Crystal record: Rb2ZnCl2Br2 (I4/mmm)

Rb2ZnCl2Br2 was built from Rb2MgCl2Br2 (I4/mmm; itself a constructed crystal) by replacing Mg by Zn.

Structure relaxed by r2SCAN in our DFT code. Also run on that structure: LDA+U (VASP; U = 5 eV on Zn d). Relaxed separately: the hybrid HSE06 (VASP) and PBEsol (our DFT code).

Computing times, on virtual CPUs of a shared AMD EPYC server
Method | k-points | One run
r2SCAN (our DFT code) | 5×5×5 | 22 s on 1 CPU
PBEsol (our DFT code) | 5×5×5 | 18 s on 1 CPU
LDA+U (VASP) | 5×5×5 | not given
SCAN+rVV10 (VASP) | 5×5×5 | not given
r2SCAN+rVV10 (VASP) | 5×5×5 | not given
HISS (our DFT code) | 3×3×3 | 33 s on 1 CPU
HSE06 (VASP) | 3×3×3 | not given
One run is the wall time to compute the 7-atom cell from scratch, at fixed geometry with those k-points, plus any analysis of its bands, orbitals and charges, which differs between methods. Semilocal runs correct the energies, forces and stresses of HISS (our DFT code) and HSE06 (VASP) for a coarse k-mesh, and a single run's time leaves them out.

A machine-learned potential finds that this structure, once disturbed, distorts and gains at least 51 meV per atom. The formation energy's elemental references include the Br2 molecule. The HSE06 k-mesh is coarse, which can put its gap about 0.05 eV off.

Band gap (eV): r2SCAN gives 3.35, HSE06 gives 4.10, PBEsol gives 2.82, LDA+U gives 2.61
Formation energy (eV/atom): r2SCAN gives −1.796, HSE06 gives −1.642, PBEsol gives −1.586
Volume per atom (Å³): r2SCAN gives 30.24, HSE06 gives 31.00, PBEsol gives 29.39
Mean static permittivity: PBEsol gives 15.8
Bulk modulus (GPa): PBEsol gives 20
Harmonic-mean electron mass (m_e): r2SCAN gives 0.486, HSE06 gives 0.451, PBEsol gives 0.458, LDA+U gives 0.430

In r2SCAN the gap is indirect; the valence edge is mainly Br p and Cl p; the conduction edge is mainly Zn s and Br p.

At 0 K, r2SCAN finds no imaginary vibration at the zone centre, though the hybrid HISS in our DFT code finds a vibration that is very soft or unstable.

data_Rb2ZnCl2Br2
_symmetry_space_group_name_H-M 'I4/mmm'
_symmetry_Int_Tables_number 139
_cell_length_a 5.043
_cell_length_b 5.043
_cell_length_c 16.647
_cell_angle_alpha 90
_cell_angle_beta 90
_cell_angle_gamma 90
loop_
_atom_site_label
_atom_site_fract_x
_atom_site_fract_y
_atom_site_fract_z
Zn1 0 0 0
Cl1 0 0.5 0
Br1 0 0 0.1546
Rb1 0 0 0.3645

Zn has 2 Br at 2.57 and 4 Cl at 2.52 Å.